Relaxed point defects in ZnTi3N2 (P63/mmc)

Each is one defect in a periodic cell, named by the atoms that it adds and removes. Nearby atoms may have rearranged, and its site needn't be the most stable one. Unless it was free, the lattice is the bulk crystal's, which may come from another functional.

One interstitial He atom (HeN12Ti18Zn6), relaxed in r2SCAN with the lattice free:
37
Lattice="-4.5296 -2.6152 0 9.0591 0 0 0 0 18.1873" pbc="T T T"
N 0 -1.759 1.189
N 3.033 -1.736 1.189
N 6.026 -1.736 1.189
Ti -1.51 -0.872 2.232
Ti 1.51 -0.872 2.232
Ti 4.53 -0.872 2.316
Zn -2.158 -2.241 4.526
Zn 2.158 -2.241 4.526
Zn 0 -0.748 4.526
He 4.53 -0.872 4.788
Ti 4.53 -0.872 6.705
Ti -1.51 -0.872 6.834
Ti 1.51 -0.872 6.834
N 0 -1.762 7.874
N 3.036 -1.734 7.874
N 6.023 -1.734 7.874
Ti 4.53 -2.598 9.115
Ti 3.034 -0.008 9.115
Ti 6.025 -0.008 9.115
N -1.51 -0.872 10.377
N 1.51 -0.872 10.377
N 4.53 -0.872 10.37
Ti 0 -1.75 11.432
Ti 3.025 -1.74 11.432
Ti 6.034 -1.74 11.432
Zn -1.516 -2.611 13.622
Zn 1.516 -2.611 13.622
Zn 0 -0.007 13.622
Ti 0 -1.747 15.816
Ti 3.023 -1.741 15.816
Ti 6.036 -1.741 15.816
N -1.51 -0.872 16.869
N 1.51 -0.872 16.869
N 4.53 -0.872 16.872
Ti 4.53 -2.606 18.131
Ti 3.028 -0.005 18.131
Ti 6.031 -0.005 18.131
